Relaxed point defects in YHfN2 (R-3m)

Each is one defect in a periodic cell, named by the atoms that it adds and removes. Nearby atoms may have rearranged, and its site needn't be the most stable one. Unless it was free, the lattice is the bulk crystal's, which may come from another functional.

Ta in place of one Hf atom (Hf15N32TaY16), relaxed in r2SCAN:
64
Lattice="6.5938 -3.8069 -5.4715 0 7.6138 -5.4715 6.5938 3.8069 5.4715" pbc="T T T"
N 6.594 1.9 -9.44
N 4.942 4.76 -9.44
N 8.245 4.76 -9.44
Hf 4.949 2.857 -8.212
N 6.594 3.807 -6.968
Y 4.946 -0.953 -5.471
Y 3.297 1.903 -5.471
Y 6.594 1.919 -5.452
Y 1.648 4.76 -5.471
Y 4.959 4.751 -5.452
Y 8.228 4.751 -5.452
N 3.294 -0.004 -3.967
N 6.594 0.012 -3.966
N 9.894 -0.004 -3.967
N 1.644 2.854 -3.967
N 4.939 2.852 -3.969
N 8.248 2.852 -3.969
N 11.544 2.854 -3.967
N 3.307 5.704 -3.966
N 6.594 5.718 -3.969
N 9.88 5.704 -3.966
N 4.944 8.57 -3.967
N 8.244 8.57 -3.967
Hf 3.297 -1.903 -2.736
Hf 6.594 -1.907 -2.74
Hf 1.645 0.95 -2.731
Hf 4.956 0.971 -2.736
Hf 8.231 0.971 -2.736
Hf 0 3.807 -2.736
Hf 3.319 3.807 -2.736
Ta 6.594 3.807 -2.736
Hf 9.868 3.807 -2.736
Hf 4.956 6.643 -2.736
Hf 8.231 6.643 -2.736
Hf 1.645 6.664 -2.74
N 4.944 -0.956 -1.505
N 8.244 -0.956 -1.505
N 3.307 1.909 -1.505
N 6.594 1.896 -1.503
N 9.88 1.909 -1.505
N 1.644 4.759 -1.505
N 4.939 4.762 -1.503
N 8.248 4.762 -1.503
N 11.544 4.759 -1.505
N 3.294 7.617 -1.505
N 6.594 7.602 -1.505
N 9.894 7.617 -1.505
Y 0 0 0
Y 3.295 0 0
Y 6.594 0 0
Y 9.892 0 0
Y 1.648 2.854 0
Y 4.959 2.863 -0.02
Y 8.228 2.863 -0.02
Y 3.297 5.71 0
Y 6.594 5.694 -0.02
Y 4.946 8.567 0
N 6.594 3.807 1.497
Hf 3.297 1.903 2.736
Hf 6.594 1.907 2.74
Hf 4.949 4.757 2.74
N 4.942 2.853 3.968
N 8.245 2.853 3.968
N 6.594 5.714 3.968
